Relaxed structures: In0.1875Al0.8125As/In0.6875Al0.125Ga0.1875As on InP(001)

Each layer is strained to the substrate's lattice, and an alloy is one quasirandom cell.

A superlattice of the two layers (Al23As48Ga4In21), relaxed in r2SCAN:
96
Lattice="8.3226 0 0 0 8.3226 0 0 0 34.8197" pbc="T T T"
Al 4.176 4.176 0.685
Al 8.307 4.179 0.692
Al 4.176 8.306 0.696
In 8.308 8.304 0.737
As 2.097 4.183 2.052
As 6.225 4.162 2.084
As 6.12 0 2.186
As 2.201 8.305 2.151
Al 2.131 2.101 3.444
Al 6.192 2.1 3.48
Al 2.131 6.225 3.477
Al 6.191 6.223 3.484
As 0.008 2.082 4.707
As 0.001 6.243 4.72
As 4.152 2.094 4.912
As 4.159 6.231 4.924
In 0.002 0.004 6.293
Al 4.158 0.003 6.301
In 0.002 4.159 6.291
Al 4.157 4.16 6.291
As 6.129 4.161 7.747
As 2.178 0.001 7.78
As 6.144 0.002 7.776
As 2.191 4.162 7.752
Al 2.128 2.099 9.11
Al 6.192 2.099 9.11
Al 2.128 6.225 9.111
Al 6.192 6.225 9.111
As 0 2.189 10.381
As 0 6.136 10.386
As 4.16 2.084 10.535
As 4.158 6.24 10.539
In 0.003 0.004 11.839
Al 4.158 0.004 11.892
Al 0.002 4.159 11.873
Al 4.159 4.159 11.9
As 2.164 0.009 13.325
As 6.158 0.003 13.31
As 2.086 4.154 13.275
As 6.236 4.159 13.261
Al 6.222 2.08 14.641
Al 2.101 6.243 14.639
Al 6.221 6.243 14.633
Al 2.103 2.081 14.674
As 8.32 6.244 15.929
As 4.182 2.004 16.043
As 8.306 2.082 15.962
As 4.163 6.315 16.01
In 4.177 4.174 17.522
In 8.295 4.178 17.537
Ga 4.177 8.304 17.485
In 8.301 8.309 17.537
As 2.2 0.01 18.944
As 6.117 8.225 19.022
As 2.09 4.145 19.052
As 6.219 4.263 19.131
In 6.187 2.056 20.541
In 2.144 6.266 20.545
Al 6.182 6.267 20.539
In 2.159 2.051 20.593
As 8.222 6.262 21.899
As 8.311 2.073 22.035
As 4.265 6.239 22.113
As 4.202 2.081 22.248
In 8.281 4.21 23.535
Ga 4.203 8.283 23.542
In 8.287 8.284 23.535
Al 4.195 4.199 23.552
As 2.18 8.308 24.924
As 2.185 4.172 24.952
As 6.147 8.229 25.043
As 6.127 4.263 25.07
In 2.148 2.06 26.52
In 6.193 2.067 26.524
In 2.131 6.258 26.521
Ga 6.18 6.265 26.518
As 8.217 6.249 27.895
As 0 2.081 28.016
As 4.258 6.339 28.059
As 4.182 1.969 28.18
In 8.272 4.205 29.531
In 8.286 8.284 29.541
In 4.2 4.192 29.558
Ga 4.208 8.275 29.594
As 2.074 4.179 31.037
As 2.168 8.289 30.98
As 6.165 8.216 31.115
As 6.235 4.262 31.174
In 2.114 2.066 32.557
In 6.218 2.07 32.601
In 2.108 6.243 32.608
Al 6.215 6.242 32.612
As 8.225 6.162 34.041
As 0.015 2.162 34.117
As 4.261 6.245 34.128
As 4.154 2.074 34.203
